Relaxed surfaces of CaNaSb3O9 (R-3)

Miller indices refer to the conventional cell with roughly a = 5.3 Å, c = 46.1 Å. A slab's termination, or an adsorbate's site, needn't be the most stable one. Unless it was free, the lattice is the bulk crystal's, which may come from another functional.

A (0001) slab (2 Ca, 2 Na, 18 O and 6 Sb atoms), relaxed in r2SCAN:
28
Lattice="5.2759 0 0 -2.6379 4.569 0 0 0 29.4935" pbc="T T F"
Na 0 0 7.758
O 2.041 0 8.601
O -1.02 1.767 8.601
O 1.618 2.802 8.601
Sb 2.638 1.523 9.722
Sb 0 3.046 9.72
O 3.357 0 10.806
O 0.96 1.662 10.806
O -1.678 2.907 10.806
Ca 0 0 12.244
O 1.947 0 13.658
O -0.973 1.686 13.658
O 1.665 2.883 13.658
Sb 2.638 1.523 14.747
Sb 0 3.046 14.747
O 3.329 0 15.835
O 0.973 1.686 15.835
O -1.665 2.883 15.835
Ca 0 0 17.249
O 1.919 0 18.687
O -0.96 1.662 18.687
O 1.678 2.907 18.687
Sb 2.638 1.523 19.774
Sb 0 3.046 19.772
O 3.235 0 20.892
O 1.02 1.767 20.892
O -1.618 2.802 20.892
Na 0 0 21.735

A (1 0 -1 10) slab (8 Ca, 8 Na, 72 O and 24 Sb atoms), relaxed in r2SCAN:
112
Lattice="5.2759 0 0 0 21.6401 0 0 0 27.6871" pbc="T T F"
O 3.66 2.265 7.519
O 4.589 21.188 7.847
O 1.125 17.199 7.895
O 3.801 10.33 8.141
O 2.043 14.461 8.149
O 0.921 2.951 8.153
Sb 5.161 1.25 8.321
O 4.991 7.611 8.271
Na 5.27 5.067 8.598
O 3.637 17.893 8.59
Sb 2.612 16.15 8.674
O 1.038 11.107 8.846
Ca 2.761 20.194 8.838
Sb 0.043 9.319 8.94
O 1.675 0.68 9.024
Sb 2.578 2.483 9.124
Na 2.865 6.965 9.099
Ca 0.22 13.442 9.135
O 4.41 15.573 9.32
O 3.136 4.408 9.394
Sb 0.042 17.362 9.514
O 1.788 8.845 9.756
Sb 2.739 10.61 9.76
O 0.703 19.221 9.843
O 4.227 1.674 9.996
O 3.432 12.447 10.134
O 1.672 16.492 10.358
O 4.291 9.587 10.581
O 0.963 5.615 10.654
O 1.846 2.814 10.971
O 3.596 20.386 11.02
Sb 2.569 4.63 11.303
O 1.035 13.615 11.31
O 4.561 17.67 11.343
O 3.571 6.36 11.398
O 2.058 10.868 11.626
Sb 5.268 19.506 11.675
O 0.947 21.245 11.899
Na 2.625 8.364 12
Sb 2.698 12.707 11.995
Ca 5.256 1.827 12.114
O 4.25 4.009 12.174
O 3.639 14.48 12.201
Sb 5.214 5.767 12.348
Na 0.069 10.098 12.508
Ca 2.688 16.701 12.486
O 1.644 18.855 12.587
O 0.557 7.61 12.75
Sb 2.623 20.584 12.752
O 4.337 12.115 12.944
O 1.593 4.851 13.03
Sb 0.054 13.851 13.038
O 3.322 0.778 13.074
O 4.277 19.668 13.399
O 0.767 15.657 13.458
O 1.65 12.843 13.677
O 3.626 8.797 14.01
O 4.508 5.983 14.229
O 0.999 1.972 14.288
Sb 5.222 7.789 14.649
O 1.954 20.862 14.613
O 0.939 9.525 14.744
O 3.683 16.79 14.657
Sb 2.653 1.056 14.935
O 4.719 14.03 14.937
O 3.632 2.785 15.1
Ca 2.588 4.939 15.201
Na 5.207 11.542 15.179
Sb 0.062 15.873 15.339
O 1.637 7.16 15.486
O 1.026 17.631 15.513
Ca 0.02 19.813 15.573
Sb 2.578 8.933 15.692
Na 2.651 13.276 15.688
O 4.329 0.395 15.788
Sb 0.008 2.134 16.012
O 3.218 10.772 16.061
O 0.715 3.97 16.344
O 1.705 15.28 16.289
O 4.241 8.025 16.377
Sb 2.707 17.01 16.384
O 1.68 1.254 16.667
O 3.43 18.827 16.716
O 4.313 16.025 17.033
O 0.985 12.053 17.106
O 3.604 5.148 17.329
O 1.844 9.193 17.553
O 1.049 19.966 17.691
O 4.573 2.419 17.845
Sb 2.537 11.03 17.927
O 3.487 12.795 17.931
Sb 5.234 4.278 18.173
O 2.14 17.232 18.294
O 0.866 6.067 18.367
Ca 5.056 8.198 18.553
Na 2.411 14.675 18.588
Sb 2.698 19.157 18.564
Sb 5.233 12.321 18.747
O 3.601 20.96 18.663
Ca 2.515 1.446 18.849
O 4.238 10.533 18.841
Sb 2.664 5.49 19.013
O 1.639 3.747 19.097
Na 0.006 16.573 19.089
O 0.285 14.029 19.416
Sb 0.115 20.39 19.366
O 3.233 7.179 19.538
O 1.475 11.31 19.546
O 4.354 18.689 19.534
O 0.686 0.452 19.84
O 4.151 4.441 19.792
O 1.616 19.376 20.168

A (01-18) slab (6 Ca, 6 Na, 54 O and 18 Sb atoms), relaxed in r2SCAN:
84
Lattice="5.2759 0 0 0 19.616 0 0 0 25.4036" pbc="T T F"
O 0.286 7.475 7.484
O 1.42 4.708 7.626
Na 2.419 8.384 7.828
O 3.231 0.788 8.009
O 4.145 17.643 8.055
Sb 5.158 5.805 8.196
O 0.771 13.688 8.345
O 4.133 4.089 8.446
O 1.689 10.929 8.415
Sb 2.655 18.782 8.696
O 1.63 17.044 8.823
O 3.426 6.503 8.903
Ca 5.012 1.908 8.985
Sb 0.174 12.075 9.035
O 4.38 10.4 9.072
Sb 2.461 4.817 9.304
O 0.866 19.428 9.307
Ca 2.517 14.829 9.36
O 3.679 12.761 9.715
Sb 5.226 17.681 9.683
O 1.782 2.989 9.84
O 0.849 5.861 9.897
Na 0.048 8.4 9.869
Sb 2.763 11.009 10.066
O 4.582 15.868 10.227
O 3.595 18.642 10.41
O 2.189 9.154 10.516
O 1.104 11.926 10.759
O 4.188 1.965 11.196
O 3.142 4.717 11.182
O 0.699 17.597 11.54
O 1.664 14.865 11.562
Sb 2.498 2.897 11.69
Na 5.185 5.646 11.894
O 3.514 10.849 11.907
O 4.419 8.041 11.983
Sb 5.268 15.825 12.097
O 1.519 1.228 12.176
Sb 2.771 9.051 12.423
O 4.307 14.131 12.509
Ca 2.564 18.723 12.52
O 0.903 3.692 12.58
O 1.735 7.41 12.823
Ca 0.074 11.996 12.883
O 3.607 16.587 12.895
Sb 5.143 2.051 12.981
O 1.119 9.874 13.228
Sb 2.646 14.893 13.307
O 3.494 3.062 13.42
O 4.399 0.253 13.497
Na 2.729 5.456 13.51
Sb 0.14 8.205 13.714
O 0.974 15.854 13.841
O 1.939 13.121 13.864
O 4.771 6.385 14.222
O 3.726 9.137 14.207
O 1.533 18.793 14.645
O 0.449 1.948 14.887
O 4.319 12.076 14.994
O 3.332 14.85 15.177
Sb 5.15 0.093 15.337
Na 2.59 2.702 15.534
O 1.789 5.241 15.506
O 0.856 8.113 15.563
Sb 2.688 13.037 15.721
O 4.235 17.957 15.689
Ca 0.121 15.889 16.043
Sb 0.177 6.285 16.1
O 1.772 11.29 16.097
O 3.534 0.703 16.331
Ca 2.902 9.194 16.419
Sb 2.464 18.643 16.368
O 4.488 4.599 16.501
O 1.008 13.674 16.581
Sb 5.259 11.936 16.707
O 0.949 0.173 16.988
O 3.781 7.013 16.958
O 1.867 17.03 17.058
Sb 2.756 5.298 17.207
O 3.769 13.075 17.349
O 4.683 10.315 17.394
Na 0.219 2.718 17.576
O 1.218 6.394 17.777
O 2.352 3.627 17.92

A (11-20) slab (8 Ca, 8 Na, 72 O and 24 Sb atoms), relaxed in r2SCAN with the first 44 atoms held:
112
Lattice="9.1381 0 0 3.046 15.3732 0 0 0 25.0135" pbc="T T F"
O 4.589 3.934 10.478
O 7.617 14.285 10.496
O 7.645 9.228 10.578
Sb 6.092 0.004 11.188
Ca 9.138 2.505 11.188
Sb 3.046 4.969 11.188
Sb 6.092 5.071 11.188
Na 9.138 7.237 11.188
Na 3.046 8.136 11.188
Sb 6.092 10.302 11.188
Sb 9.138 10.404 11.188
Ca 3.046 12.868 11.188
Sb 6.092 15.369 11.188
O 4.539 6.145 11.797
O 4.567 1.088 11.88
O 7.595 11.439 11.898
O 4.726 11.439 12.134
O 1.686 1.088 12.159
O 7.454 1.088 12.163
O 1.771 6.145 12.176
O 7.396 6.145 12.228
O 10.524 11.439 12.169
O 6.229 3.934 12.844
O 5.844 9.228 12.837
O 9.357 9.228 12.786
O 2.889 3.934 12.879
O 5.929 14.285 12.854
O 9.299 14.285 12.851
O 9.158 3.934 13.116
O 3.048 14.285 13.134
O 3.076 9.228 13.216
Sb 1.523 0.004 13.826
Ca 4.569 2.505 13.826
Sb 7.615 4.969 13.826
Sb 1.523 5.071 13.826
Na 4.569 7.237 13.826
Na 7.615 8.136 13.826
Sb 10.661 10.302 13.826
Sb 4.569 10.404 13.826
Ca 7.615 12.868 13.826
Sb 10.661 15.369 13.826
O 9.108 6.145 14.435
O 9.136 1.088 14.518
O 3.026 11.439 14.536
O 9.447 9.854 7.22
O 5.729 9.24 7.392
O 6.235 3.876 7.575
O 2.919 4.017 7.583
O 5.952 14.288 7.585
O 9.292 14.348 7.573
O 3.046 14.086 7.849
O 9.147 3.562 8.035
Na 7.757 8.65 8.114
O 3.034 8.978 8.056
Na 4.453 6.918 8.182
Ca 4.552 2.632 8.534
Sb 10.664 10.166 8.549
Ca 7.661 13.029 8.501
Sb 7.594 4.649 8.566
Sb 1.513 4.717 8.566
Sb 4.594 10.097 8.565
Sb 4.592 15.066 8.569
Sb 10.654 15.099 8.573
O 9.096 6.016 8.658
O 9.154 0.94 9.039
O 3.084 11.361 8.987
O 2.81 1.024 9.489
O 6.341 1.048 9.503
O 6.396 6.028 9.452
O 2.699 6.052 9.542
O 5.925 11.343 9.464
O 9.399 11.466 9.543
O 10.373 9.157 10.22
O 1.653 3.839 10.324
O 4.779 9.153 10.261
O 4.724 14.195 10.319
O 10.517 14.216 10.317
O 7.497 3.891 10.368
O 9.256 11.482 14.646
O 2.891 1.178 14.694
O 6.236 1.157 14.696
O 5.962 11.534 14.689
O 2.836 6.22 14.752
O 6.38 6.216 14.793
O 7.354 3.907 15.47
O 1.69 4.03 15.55
O 4.916 9.321 15.471
O 4.805 14.349 15.525
O 10.412 14.325 15.511
O 10.357 9.345 15.561
O 4.531 4.013 16.027
O 7.6 14.433 15.975
Sb 3.023 0.307 16.445
Sb 6.099 0.274 16.441
Sb 3.022 5.276 16.449
O 7.657 9.357 16.355
Sb 6.102 10.656 16.448
Sb 9.159 10.724 16.447
Ca 9.093 2.345 16.512
Sb 6.089 5.207 16.464
Ca 3.063 12.741 16.479
Na 3.162 8.455 16.831
Na 8.996 6.724 16.899
O 4.581 6.395 16.957
O 7.607 11.811 16.979
O 4.569 1.287 17.164
O 7.461 1.026 17.44
O 1.663 1.086 17.429
O 4.696 11.357 17.431
O 10.518 11.497 17.439
O 1.886 6.133 17.622
O 7.306 5.52 17.793

A (11-26) slab (10 Ca, 10 Na, 90 O and 30 Sb atoms), relaxed in r2SCAN with the first 66 atoms held:
140
Lattice="9.1381 0 0 3.046 16.2533 0 0 0 29.2933" pbc="T T F"
O 5.955 9.645 11.803
O 9.295 9.656 11.77
Na 9.138 5.132 12.006
O 7.645 7.214 12.075
O 4.539 3.902 12.228
Sb 4.569 13.688 12.153
Sb 10.661 13.681 12.15
Na 3.046 5.983 12.298
O 2.889 1.46 12.533
O 6.229 1.471 12.5
O 1.771 3.779 12.586
O 7.396 3.762 12.635
O 9.158 1.383 12.757
Sb 6.092 8.032 13.001
Sb 9.138 8.129 13.034
Ca 7.615 16.054 12.965
O 3.044 14.489 13.159
O 4.73 12.115 13.371
O 10.498 12.114 13.375
O 5.931 14.398 13.427
O 9.301 14.399 13.424
O 7.617 12.023 13.639
Sb 7.615 2.131 13.764
Sb 1.523 2.227 13.798
Ca 3.046 10.459 13.834
O 7.595 8.877 14.041
O 5.844 6.48 14.212
O 9.357 6.497 14.163
O 4.726 8.8 14.265
O 10.524 8.788 14.298
Na 4.569 4.276 14.501
O 3.076 6.357 14.57
Sb 6.092 12.825 14.645
Sb 9.138 12.832 14.648
O 9.108 3.046 14.723
Na 7.615 5.127 14.793
O 1.66 0.615 14.995
O 7.458 0.603 15.028
O 2.827 2.906 15.13
O 6.34 2.923 15.081
O 4.589 0.526 15.252
Sb 1.523 7.176 15.496
Sb 4.569 7.272 15.529
Ca 3.046 15.197 15.46
O 7.613 13.633 15.654
O 5.929 11.258 15.87
O 9.299 11.259 15.866
O 4.732 13.542 15.919
O 10.5 13.541 15.922
O 3.048 11.167 16.134
Sb 3.046 1.275 16.26
Sb 6.092 1.371 16.293
Ca 7.615 9.603 16.329
O 3.026 8.02 16.536
O 1.275 5.624 16.707
O 4.788 5.641 16.659
O 5.955 7.932 16.793
O 9.295 7.944 16.76
Na 9.138 3.42 16.996
O 7.645 5.501 17.065
Sb 4.569 11.975 17.143
Sb 10.661 11.968 17.141
O 4.539 2.19 17.218
Na 3.046 4.271 17.288
O 5.935 16 17.523
O 9.275 16.012 17.49
O 2.947 3.01 7.526
O 6.164 2.985 7.513
Ca 4.562 1.23 8.047
O 9.128 2.154 8.032
Na 4.528 4.558 8.434
O 5.872 15.922 8.396
O 9.358 15.938 8.413
Sb 1.502 3.285 8.659
Sb 7.604 3.267 8.652
O 7.616 13.625 8.83
O 9.116 4.561 8.873
O 5.763 9.046 9.089
O 9.484 9.046 9.079
Na 7.629 7.865 9.362
O 3.066 7.995 9.561
Sb 6.15 14.631 9.695
Sb 9.073 14.637 9.702
O 6.477 4.437 9.896
O 2.635 4.402 9.953
O 1.676 2.045 10.16
O 7.476 2.11 10.21
O 4.591 2.254 10.241
Ca 9.126 0.546 10.543
Sb 10.669 8.826 10.458
Sb 4.58 8.861 10.479
O 5.894 12.986 10.817
O 9.331 12.988 10.818
O 7.607 15.414 10.771
O 4.708 15.242 10.918
O 10.515 15.243 10.925
O 3.047 12.887 11.193
Sb 3.041 2.971 11.272
Sb 6.101 3.08 11.301
O 3.038 9.81 11.372
Ca 7.61 11.295 11.362
O 4.801 7.326 11.684
O 10.391 7.305 11.696
O 1.793 2.098 17.597
O 7.384 2.077 17.61
Ca 7.62 14.361 17.931
O 3.054 15.847 17.921
Sb 6.083 6.323 17.993
Sb 9.143 6.432 18.022
O 3.045 12.769 18.101
O 4.715 10.413 18.368
O 10.522 10.414 18.376
O 7.623 10.242 18.522
O 5.899 12.669 18.476
O 9.336 12.671 18.476
Sb 7.604 0.542 18.814
Sb 1.515 0.577 18.835
Ca 3.058 8.857 18.751
O 7.593 7.149 19.053
O 4.708 7.293 19.083
O 10.509 7.358 19.133
O 9.55 5.001 19.34
O 5.707 4.966 19.397
Sb 6.157 11.02 19.592
Sb 9.08 11.026 19.598
O 9.118 1.409 19.733
Na 4.556 1.538 19.931
O 2.7 0.358 20.215
O 6.421 0.357 20.205
O 3.068 4.842 20.421
O 7.614 12.032 20.464
Sb 1.544 6.118 20.634
Sb 4.581 6.136 20.641
Na 7.656 4.845 20.859
O 5.872 9.718 20.88
O 9.358 9.734 20.897
Ca 7.622 8.173 21.246
O 3.056 7.249 21.262
O 6.02 6.418 21.781
O 9.237 6.393 21.767

A (2-1-16) slab (10 Ca, 10 Na, 90 O and 30 Sb atoms), relaxed in r2SCAN:
140
Lattice="9.1381 0 0 3.046 16.2533 0 0 0 28.3645" pbc="T T F"
O 1.499 5.105 7.314
O 5.177 5.233 7.262
O 7.897 7.271 8.2
Ca 3.495 8.747 8.202
Na 3.382 4.439 8.352
O 7.941 4.702 8.381
Sb 6.408 5.944 8.408
Sb 9.446 6.015 8.364
O 5.519 10.508 8.485
O 9.21 10.845 8.519
O 1.57 7.585 8.816
O 5.242 7.587 8.89
O 2.885 10.723 8.86
Na 8.932 2.224 9.187
O 2.984 13.168 9.188
O 7.419 0.322 9.345
Sb 4.502 11.865 9.285
Sb 10.51 11.909 9.301
O 1.461 0.225 9.389
Ca 7.568 9.766 9.687
O 5.765 13.294 9.713
O 4.412 2.392 9.842
O 9.479 13.485 9.844
O 7.499 16.118 9.946
Sb 2.911 1.055 10.2
Sb 5.959 1.116 10.17
O 6.033 5.637 10.318
O 9.607 5.773 10.289
O 3.296 5.945 10.516
O 1.77 2.676 10.637
Ca 2.888 15.25 10.606
O 7.11 2.69 10.727
Sb 1.738 7.194 10.78
Sb 4.838 7.169 10.79
O 3.3 8.494 10.847
O 4.67 11.471 11.184
O 10.512 11.519 11.217
O 6.182 8.517 11.345
O 9.505 8.579 11.283
O 7.615 11.662 11.284
Na 7.84 5.021 11.475
Na 4.455 4.065 11.623
Sb 6.073 12.893 11.631
Sb 9.13 12.933 11.705
O 7.58 14.127 12.039
O 6.1 0.775 12.107
O 2.834 0.865 12.145
O 9.039 0.964 12.191
O 4.688 14.202 12.217
O 10.499 14.25 12.306
Sb 1.416 2.261 12.548
Ca 3.1 10.464 12.543
Sb 7.48 2.141 12.609
O 4.935 6.7 12.698
O 1.534 6.774 12.7
O 8.979 3.459 12.78
O 7.819 6.818 13.03
O 6.154 3.531 13.158
O 2.716 3.593 13.226
Sb 9.307 8.136 13.223
Sb 6.269 8.049 13.3
O 5.921 12.346 13.547
Ca 7.564 16.025 13.499
O 7.763 9.349 13.566
O 9.299 12.381 13.609
O 4.851 9.402 13.816
O 10.671 9.417 13.885
O 3.033 12.432 13.852
Na 3.188 5.938 13.994
Sb 4.558 13.673 14.147
Sb 10.672 13.696 14.217
Na 8.996 5.178 14.37
O 1.513 1.699 14.479
O 7.333 1.714 14.548
O 3.06 14.937 14.512
O 4.421 1.767 14.799
O 5.931 14.988 14.756
O 9.309 15.023 14.818
Ca 7.666 11.344 14.866
Sb 2.877 2.98 15.142
Sb 5.915 3.067 15.064
O 9.468 7.522 15.139
O 6.03 7.585 15.206
O 4.365 4.298 15.334
O 3.205 7.656 15.584
O 1.512 4.342 15.664
O 7.249 4.416 15.667
Ca 9.084 0.652 15.821
Sb 10.769 8.855 15.817
Sb 4.704 8.974 15.756
O 4.731 13.119 16.058
O 10.542 13.167 16.148
O 3.145 10.152 16.174
O 9.35 10.251 16.219
O 6.084 10.34 16.257
O 7.65 13.242 16.325
Na 7.73 7.05 16.742
Sb 6.1 14.436 16.66
Sb 9.157 14.476 16.733
Na 4.344 6.095 16.89
O 6.002 2.599 17.019
O 2.679 2.537 17.082
O 7.615 15.707 17.081
O 4.718 15.85 17.147
O 10.56 15.898 17.181
O 8.884 2.621 17.517
Sb 1.308 3.922 17.585
Sb 7.346 3.946 17.574
O 5.074 8.426 17.637
O 10.414 8.439 17.728
O 8.888 5.171 17.849
Ca 3.204 12.119 17.758
O 6.151 5.478 18.046
O 2.577 5.342 18.075
Sb 6.226 9.999 18.194
Sb 9.273 10.06 18.164
O 7.731 11.251 18.418
O 7.772 8.724 18.523
O 5.752 13.884 18.521
Ca 4.616 1.349 18.677
O 9.465 14.075 18.651
O 4.765 10.794 19.02
O 10.723 10.89 18.975
Sb 4.721 15.46 19.064
Sb 10.728 15.504 19.08
Na 3.252 8.891 19.177
O 3.108 14.201 19.176
O 0.161 0.393 19.505
O 1.476 3.53 19.549
O 6.942 3.529 19.475
O 2.974 0.27 19.845
O 6.665 0.608 19.88
Sb 2.738 5.101 20
Sb 5.777 5.171 19.956
O 4.243 6.414 19.984
Na 8.802 6.677 20.012
Ca 8.689 2.369 20.162
O 4.287 3.844 20.165
O 7.007 5.882 21.102
O 1.547 6.011 21.05

A (2-1-19) slab (10 Ca, 10 Na, 90 O and 30 Sb atoms), relaxed in r2SCAN:
140
Lattice="9.1381 0 0 -1.523 17.2906 0 0 0 26.7997" pbc="T T F"
O 1.281 0.756 7.795
O 4.903 0.384 8.006
Na 3.243 15.3 7.998
Ca 3.161 4.236 8.177
O 5.659 6.15 8.229
O 0.173 6.352 8.19
O 1.453 12.091 8.238
O 4.724 11.996 8.301
O 7.557 2.882 8.386
O 7.632 14.225 8.412
O 2.954 6.339 8.544
O 3.015 8.8 8.538
Sb 0.03 1.759 8.685
O 7.733 0.378 8.843
Sb 6.127 1.495 8.827
Sb 4.553 7.531 8.823
Sb 1.416 7.578 8.823
Sb 0.033 13.054 8.902
O 4.898 3.12 8.988
O 1.262 3.351 8.993
O 7.677 11.766 8.959
Sb 6.134 12.978 8.963
O 5.77 9.041 9.068
O 0.311 9.159 9.122
O 5.031 14.676 9.194
O 1.169 14.774 9.159
Na 2.921 0.076 9.266
Ca 7.58 5.578 9.524
Ca 3.04 11.108 9.61
Na 7.451 16.012 9.869
O 0.268 1.64 10.626
O 5.891 1.565 10.762
O 3.098 4.421 10.842
O 1.379 7.444 10.774
O 4.669 7.415 10.765
O 7.61 7.61 10.837
O 3.091 1.863 10.89
O 0.142 13.123 10.873
O 6.006 13.095 10.932
Sb 1.533 3.122 10.985
Sb 4.639 3.126 10.979
Sb 6.071 8.891 11.014
O 3.055 13.248 10.96
O 3.057 15.81 11.03
Sb -0.005 8.923 11.052
Sb 1.525 14.538 11.108
Sb 4.596 14.523 11.113
O 5.995 4.508 11.328
O 0.174 4.567 11.271
O 7.588 10.148 11.251
O 1.364 10.311 11.448
O 4.697 10.279 11.4
O 0.196 15.988 11.478
O 5.889 15.96 11.587
Na 7.72 1.078 12.049
Ca 3.057 6.648 12.258
Na 4.546 0.336 12.403
Ca 7.653 12.244 12.374
O 4.775 2.881 12.932
O 1.345 2.979 12.936
O 5.896 8.619 12.981
O 0.155 8.654 13.021
O 4.676 14.308 13.119
O 1.408 14.415 13.11
O 7.676 3.088 13.249
Sb 0.008 4.451 13.254
O 3.039 8.762 13.26
Sb 6.112 4.312 13.354
O 7.588 5.668 13.413
Sb 1.533 10.047 13.418
Sb 4.559 10.045 13.382
O 7.642 14.425 13.386
Sb -0.02 15.781 13.445
O 3.053 11.331 13.54
Sb 6.084 15.642 13.546
O 7.554 17.005 13.55
O 4.684 5.678 13.69
O 1.416 5.784 13.68
O 5.938 11.439 13.779
O 0.196 11.474 13.819
O 4.747 17.114 13.863
O 1.317 17.212 13.868
Na 3.07 2.467 14.396
Ca 7.577 7.849 14.426
Ca 3.035 13.445 14.541
Na -0.105 1.724 14.75
O 0.204 4.132 15.213
O 5.896 4.104 15.322
O 1.395 9.814 15.4
O 4.728 9.781 15.352
O 7.643 9.944 15.549
O 5.918 15.526 15.529
O 0.097 15.585 15.472
Sb 1.497 5.57 15.687
Sb 4.567 5.555 15.691
Sb 6.097 11.17 15.748
O 3.035 4.282 15.77
O 3.037 6.844 15.84
Sb 0.021 11.202 15.786
Sb 1.453 16.967 15.821
Sb 4.559 16.971 15.814
O 4.524 0.939 15.91
O 0.086 6.998 15.868
O 5.95 6.969 15.926
O 1.724 1.237 16.037
O 7.62 12.483 15.962
O 4.713 12.649 16.026
O 1.423 12.677 16.034
O 2.995 15.671 15.958
O 7.348 1.162 16.173
Na 7.779 4.081 16.931
Ca 3.052 8.985 17.19
Ca 7.65 14.515 17.275
Na 4.694 2.726 17.534
O 4.923 5.319 17.64
O 1.061 5.416 17.606
O 5.781 10.933 17.678
O 0.322 11.052 17.732
Sb -0.042 7.115 17.837
O 7.553 8.327 17.84
O 4.83 16.742 17.807
O 1.194 16.973 17.812
Sb 6.059 7.038 17.898
Sb 1.488 1.307 17.973
O -0.118 2.424 17.957
Sb 4.676 12.515 17.977
Sb 1.539 12.562 17.976
Sb 7.585 1.043 18.115
O 3.077 11.293 18.262
O 3.138 13.754 18.256
O 7.598 5.868 18.388
O -1.465 17.211 18.414
O 1.368 8.097 18.498
O 4.639 8.002 18.562
O 5.919 13.741 18.61
O 0.433 13.942 18.57
Ca 2.931 15.856 18.623
O 2.713 2.419 18.794
Na 2.85 4.793 18.802
O 6.334 2.046 19.005
